Relaxed structures: CsKGe2F6

In CsKGe2F6, every K atom was replaced by Na or Rb. Each began in the structure of CsKGe2F6, and the atoms and the lattice relaxed within its symmetry.

CsKGe2F6 (Pm), relaxed in HSE06 (our DFT code):
{"group": "Pm", "cell": {"a": 5.026, "b": 5.948, "c": 7.63, "beta": 105.89}, "sites": [["Cs", "1a", 0.1658, 0, 0.3074], ["F", "1a", 0.7763, 0, 0.8162], ["F", "1b", 0.2245, 0.5, 0.154], ["F", "2c", 0.3109, 0.2254, 0.6876], ["F", "2c", 0.6799, 0.2846, 0.3331], ["Ge", "1a", 0.4327, 0, 0.8553], ["Ge", "1b", 0.588, 0.5, 0.1528], ["K", "1b", 0.831, 0.5, 0.673]]}

CsKGe2F6 (Pm), relaxed in PBEsol (our DFT code):
{"group": "Pm", "cell": {"a": 4.956, "b": 5.834, "c": 7.348, "beta": 108.36}, "sites": [["Cs", "1a", 0.1535, 0, 0.2984], ["F", "1a", 0.8043, 0, 0.8366], ["F", "1b", 0.1977, 0.5, 0.1157], ["F", "2c", 0.3199, 0.2313, 0.6881], ["F", "2c", 0.6676, 0.2804, 0.3355], ["Ge", "1a", 0.447, 0, 0.867], ["Ge", "1b", 0.5821, 0.5, 0.1429], ["K", "1b", 0.8404, 0.5, 0.6921]]}

CsKGe2F6 (Pm), relaxed in N12 (VASP):
{"group": "Pm", "cell": {"a": 4.916, "b": 5.944, "c": 7.503, "beta": 107.2}, "sites": [["Cs", "1a", 0.1613, 0, 0.3081], ["F", "1a", 0.8003, 0, 0.8356], ["F", "1b", 0.1994, 0.5, 0.1327], ["F", "2c", 0.3206, 0.2272, 0.69], ["F", "2c", 0.6715, 0.2847, 0.3301], ["Ge", "1a", 0.4405, 0, 0.8637], ["Ge", "1b", 0.5787, 0.5, 0.1432], ["K", "1b", 0.8357, 0.5, 0.6765]]}

CsKGe2F6 (Pm), relaxed in LDA (GPAW):
{"group": "Pm", "cell": {"a": 4.753, "b": 5.622, "c": 7.053, "beta": 108.29}, "sites": [["Cs", "1a", 0.1507, 0, 0.2985], ["F", "1a", 0.8203, 0, 0.8313], ["F", "1b", 0.1812, 0.5, 0.1096], ["F", "2c", 0.3197, 0.2392, 0.6872], ["F", "2c", 0.6679, 0.2775, 0.3409], ["Ge", "1a", 0.453, 0, 0.8718], ["Ge", "1b", 0.5824, 0.5, 0.138], ["K", "1b", 0.8371, 0.5, 0.6946]]}

CsKGe2F6 (Pm), relaxed in r2SCAN+D3(BJ)-ATM+SOC (our DFT code):
{"group": "Pm", "cell": {"a": 5.005, "b": 5.745, "c": 7.3, "beta": 109.12}, "sites": [["Cs", "1a", 0.1489, 0, 0.2931], ["F", "1a", 0.7922, 0, 0.8241], ["F", "1b", 0.2134, 0.5, 0.11], ["F", "2c", 0.3136, 0.2328, 0.6863], ["F", "2c", 0.6672, 0.2796, 0.3427], ["Ge", "1a", 0.4476, 0, 0.8641], ["Ge", "1b", 0.5946, 0.5, 0.1501], ["K", "1b", 0.8418, 0.5, 0.7004]]}

CsKGe2F6 (Pm), relaxed in PBE0-1/3+SOC (our DFT code):
{"group": "Pm", "cell": {"a": 5.013, "b": 5.919, "c": 7.587, "beta": 105.68}, "sites": [["Cs", "1a", 0.1665, 0, 0.3072], ["F", "1a", 0.773, 0, 0.8134], ["F", "1b", 0.228, 0.5, 0.1553], ["F", "2c", 0.3097, 0.2248, 0.688], ["F", "2c", 0.6806, 0.285, 0.333], ["Ge", "1a", 0.4323, 0, 0.8555], ["Ge", "1b", 0.5898, 0.5, 0.1528], ["K", "1b", 0.8299, 0.5, 0.6737]]}

CsNaGe2F6 (Pm), relaxed in PBEsol (our DFT code):
{"group": "Pm", "cell": {"a": 5.124, "b": 6.415, "c": 7.291, "beta": 104.69}, "sites": [["Cs", "1b", 0.1203, 0.5, 0.3052], ["F", "1a", 0.0524, 0, 0.2815], ["F", "1b", 0.1646, 0.5, 0.908], ["F", "2c", 0.4013, 0.293, 0.674], ["F", "2c", 0.6133, 0.2043, 0.311], ["Ge", "1a", 0.6885, 0, 0.1507], ["Ge", "1b", 0.4964, 0.5, 0.8589], ["Na", "1a", 0.4485, 0, 0.5258]]}

CsNaGe2F6 (Pm), relaxed in r2SCAN (our DFT code):
{"group": "Pm", "cell": {"a": 5.106, "b": 6.449, "c": 7.245, "beta": 103.82}, "sites": [["Cs", "1b", 0.1173, 0.5, 0.305], ["F", "1a", 0.0509, 0, 0.2914], ["F", "1b", 0.1573, 0.5, 0.8965], ["F", "2c", 0.4092, 0.2958, 0.6733], ["F", "2c", 0.6103, 0.2007, 0.3108], ["Ge", "1a", 0.6948, 0, 0.1532], ["Ge", "1b", 0.4947, 0.5, 0.8575], ["Na", "1a", 0.4462, 0, 0.5282]]}

CsNaGe2F6 (Pm), relaxed in N12 (VASP):
{"group": "Pm", "cell": {"a": 5.2, "b": 6.439, "c": 7.324, "beta": 102.31}, "sites": [["Cs", "1b", 0.1207, 0.5, 0.3099], ["F", "1a", 0.0441, 0, 0.2909], ["F", "1b", 0.1933, 0.5, 0.9222], ["F", "2c", 0.3988, 0.293, 0.6703], ["F", "2c", 0.6064, 0.2019, 0.3078], ["Ge", "1a", 0.6986, 0, 0.1539], ["Ge", "1b", 0.5054, 0.5, 0.8482], ["Na", "1a", 0.4275, 0, 0.5185]]}

CsNaGe2F6 (Pm), relaxed in r2SCAN+D3(BJ)-ATM+SOC (our DFT code):
{"group": "Pm", "cell": {"a": 4.98, "b": 6.427, "c": 7.213, "beta": 104.89}, "sites": [["Cs", "1b", 0.1242, 0.5, 0.3028], ["F", "1a", 0.064, 0, 0.279], ["F", "1b", 0.1196, 0.5, 0.8776], ["F", "2c", 0.4088, 0.295, 0.6769], ["F", "2c", 0.6237, 0.2012, 0.3181], ["Ge", "1a", 0.6896, 0, 0.1527], ["Ge", "1b", 0.4778, 0.5, 0.8628], ["Na", "1a", 0.4597, 0, 0.5351]]}

CsNaGe2F6 (Pm), relaxed in PBE0-1/3+SOC (our DFT code):
{"group": "Pm", "cell": {"a": 5.255, "b": 6.498, "c": 7.362, "beta": 103.63}, "sites": [["Cs", "1b", 0.121, 0.5, 0.299], ["F", "1a", 0.0392, 0, 0.3], ["F", "1b", 0.1933, 0.5, 0.9094], ["F", "2c", 0.3996, 0.2977, 0.6675], ["F", "2c", 0.6073, 0.198, 0.3123], ["Ge", "1a", 0.6972, 0, 0.1617], ["Ge", "1b", 0.5033, 0.5, 0.8452], ["Na", "1a", 0.4321, 0, 0.5253]]}

CsNaGe2F6 (Pm), relaxed in LDA (CP2K):
{"group": "Pm", "cell": {"a": 4.715, "b": 6.263, "c": 7.104, "beta": 105.82}, "sites": [["Cs", "1b", 0.1311, 0.5, 0.3091], ["F", "1a", 0.0743, 0, 0.2543], ["F", "1b", 0.0994, 0.5, 0.8825], ["F", "2c", 0.4081, 0.2909, 0.6827], ["F", "2c", 0.6307, 0.2057, 0.3196], ["Ge", "1a", 0.6711, 0, 0.1428], ["Ge", "1b", 0.4789, 0.5, 0.872], ["Na", "1a", 0.4677, 0, 0.5348]]}

CsRbGe2F6 (Pm), relaxed in r2SCAN (our DFT code):
{"group": "Pm", "cell": {"a": 5.084, "b": 5.881, "c": 7.496, "beta": 108.46}, "sites": [["Cs", "1a", 0.153, 0, 0.2954], ["F", "1a", 0.7896, 0, 0.8378], ["F", "1b", 0.2149, 0.5, 0.125], ["F", "2c", 0.3223, 0.2254, 0.6854], ["F", "2c", 0.6673, 0.2814, 0.3306], ["Ge", "1a", 0.4405, 0, 0.8617], ["Ge", "1b", 0.5844, 0.5, 0.1461], ["Rb", "1b", 0.8384, 0.5, 0.702]]}

CsRbGe2F6 (Pm), relaxed in N12 (VASP):
{"group": "Pm", "cell": {"a": 4.994, "b": 6.019, "c": 7.605, "beta": 107.22}, "sites": [["Cs", "1a", 0.1617, 0, 0.3079], ["F", "1a", 0.7987, 0, 0.8465], ["F", "1b", 0.2022, 0.5, 0.1332], ["F", "2c", 0.3277, 0.2222, 0.6896], ["F", "2c", 0.6679, 0.2847, 0.3212], ["Ge", "1a", 0.4384, 0, 0.8636], ["Ge", "1b", 0.574, 0.5, 0.1399], ["Rb", "1b", 0.8339, 0.5, 0.6873]]}

CsRbGe2F6 (Pm), relaxed in LDA (GPAW):
{"group": "Pm", "cell": {"a": 4.805, "b": 5.712, "c": 7.18, "beta": 107.73}, "sites": [["Cs", "1a", 0.155, 0, 0.3007], ["F", "1a", 0.8189, 0, 0.8441], ["F", "1b", 0.183, 0.5, 0.1216], ["F", "2c", 0.3251, 0.2319, 0.687], ["F", "2c", 0.6676, 0.2776, 0.3286], ["Ge", "1a", 0.4478, 0, 0.8721], ["Ge", "1b", 0.5735, 0.5, 0.1331], ["Rb", "1b", 0.8363, 0.5, 0.6971]]}

CsRbGe2F6 (Pm), relaxed in r2SCAN+D3(BJ)-ATM+SOC (our DFT code):
{"group": "Pm", "cell": {"a": 5.056, "b": 5.838, "c": 7.436, "beta": 108.5}, "sites": [["Cs", "1a", 0.1527, 0, 0.2948], ["F", "1a", 0.7912, 0, 0.837], ["F", "1b", 0.2133, 0.5, 0.1237], ["F", "2c", 0.3211, 0.2268, 0.6853], ["F", "2c", 0.668, 0.2804, 0.3314], ["Ge", "1a", 0.4413, 0, 0.8629], ["Ge", "1b", 0.5849, 0.5, 0.1452], ["Rb", "1b", 0.8382, 0.5, 0.7029]]}

CsRbGe2F6 (Pm), relaxed in PBE0-1/3+SOC (our DFT code):
{"group": "Pm", "cell": {"a": 5.099, "b": 6.001, "c": 7.637, "beta": 107.04}, "sites": [["Cs", "1a", 0.1603, 0, 0.3018], ["F", "1a", 0.78, 0, 0.8329], ["F", "1b", 0.2228, 0.5, 0.1422], ["F", "2c", 0.3219, 0.2199, 0.6868], ["F", "2c", 0.6715, 0.2857, 0.3259], ["Ge", "1a", 0.4351, 0, 0.8576], ["Ge", "1b", 0.5823, 0.5, 0.148], ["Rb", "1b", 0.8328, 0.5, 0.6922]]}

CsRbGe2F6 (Pm), held on the lattice of CsKGe2F6, relaxed in HSE06 (our DFT code):
{"group": "Pm", "cell": {"a": 5.026, "b": 5.948, "c": 7.627, "beta": 105.93}, "sites": [["Cs", "1a", 0.1618, 0, 0.3056], ["F", "1a", 0.7863, 0, 0.8312], ["F", "1b", 0.2162, 0.5, 0.1448], ["F", "2c", 0.3223, 0.223, 0.6881], ["F", "2c", 0.6719, 0.2836, 0.3242], ["Ge", "1a", 0.4352, 0, 0.859], ["Ge", "1b", 0.581, 0.5, 0.1456], ["Rb", "1b", 0.8311, 0.5, 0.6893]]}

CsRbGe2F6 (Pm), held on the lattice of CsKGe2F6, relaxed in PBEsol (our DFT code):
{"group": "Pm", "cell": {"a": 4.956, "b": 5.834, "c": 7.348, "beta": 108.36}, "sites": [["Cs", "1a", 0.1567, 0, 0.2982], ["F", "1a", 0.8066, 0, 0.846], ["F", "1b", 0.1955, 0.5, 0.1218], ["F", "2c", 0.3231, 0.2287, 0.6871], ["F", "2c", 0.6695, 0.2788, 0.3274], ["Ge", "1a", 0.4442, 0, 0.8687], ["Ge", "1b", 0.576, 0.5, 0.137], ["Rb", "1b", 0.8359, 0.5, 0.6992]]}

CsRbGe2F6 (Pm), held on the lattice of CsKGe2F6, relaxed in r2SCAN (our DFT code):
{"group": "Pm", "cell": {"a": 5.035, "b": 5.791, "c": 7.364, "beta": 109.14}, "sites": [["Cs", "1a", 0.1532, 0, 0.2932], ["F", "1a", 0.7927, 0, 0.8367], ["F", "1b", 0.2117, 0.5, 0.1215], ["F", "2c", 0.3184, 0.2286, 0.6845], ["F", "2c", 0.6703, 0.279, 0.3332], ["Ge", "1a", 0.4421, 0, 0.8641], ["Ge", "1b", 0.5858, 0.5, 0.1444], ["Rb", "1b", 0.8371, 0.5, 0.7047]]}

CsRbGe2F6 (Pm), held on the lattice of CsKGe2F6, relaxed in N12 (VASP):
{"group": "Pm", "cell": {"a": 4.913, "b": 5.944, "c": 7.508, "beta": 107.19}, "sites": [["Cs", "1a", 0.1603, 0, 0.308], ["F", "1a", 0.8074, 0, 0.8463], ["F", "1b", 0.1933, 0.5, 0.1296], ["F", "2c", 0.3283, 0.2244, 0.6907], ["F", "2c", 0.667, 0.2836, 0.3212], ["Ge", "1a", 0.4424, 0, 0.8669], ["Ge", "1b", 0.5717, 0.5, 0.1365], ["Rb", "1b", 0.8345, 0.5, 0.689]]}

CsRbGe2F6 (Pm), held on the lattice of CsKGe2F6, relaxed in LDA (GPAW):
{"group": "Pm", "cell": {"a": 4.752, "b": 5.622, "c": 7.054, "beta": 108.28}, "sites": [["Cs", "1a", 0.1559, 0, 0.2984], ["F", "1a", 0.8221, 0, 0.8414], ["F", "1b", 0.1795, 0.5, 0.1206], ["F", "2c", 0.3207, 0.2349, 0.6856], ["F", "2c", 0.6716, 0.2755, 0.3316], ["Ge", "1a", 0.4492, 0, 0.8742], ["Ge", "1b", 0.5746, 0.5, 0.1315], ["Rb", "1b", 0.8341, 0.5, 0.6995]]}

CsRbGe2F6 (Pm), held on the lattice of CsKGe2F6, relaxed in r2SCAN+D3(BJ)-ATM+SOC (our DFT code):
{"group": "Pm", "cell": {"a": 5.004, "b": 5.746, "c": 7.301, "beta": 109.1}, "sites": [["Cs", "1a", 0.1525, 0, 0.2927], ["F", "1a", 0.7948, 0, 0.8353], ["F", "1b", 0.2098, 0.5, 0.1211], ["F", "2c", 0.3175, 0.2301, 0.6842], ["F", "2c", 0.6709, 0.2778, 0.3341], ["Ge", "1a", 0.4433, 0, 0.8651], ["Ge", "1b", 0.5859, 0.5, 0.1436], ["Rb", "1b", 0.8368, 0.5, 0.7054]]}

CsRbGe2F6 (Pm), held on the lattice of CsKGe2F6, relaxed in PBE0-1/3+SOC (our DFT code):
{"group": "Pm", "cell": {"a": 5.013, "b": 5.92, "c": 7.583, "beta": 105.75}, "sites": [["Cs", "1a", 0.162, 0, 0.3051], ["F", "1a", 0.7835, 0, 0.8289], ["F", "1b", 0.2193, 0.5, 0.1464], ["F", "2c", 0.3215, 0.2224, 0.6884], ["F", "2c", 0.6725, 0.2841, 0.3242], ["Ge", "1a", 0.4348, 0, 0.8592], ["Ge", "1b", 0.5821, 0.5, 0.1456], ["Rb", "1b", 0.8305, 0.5, 0.6896]]}
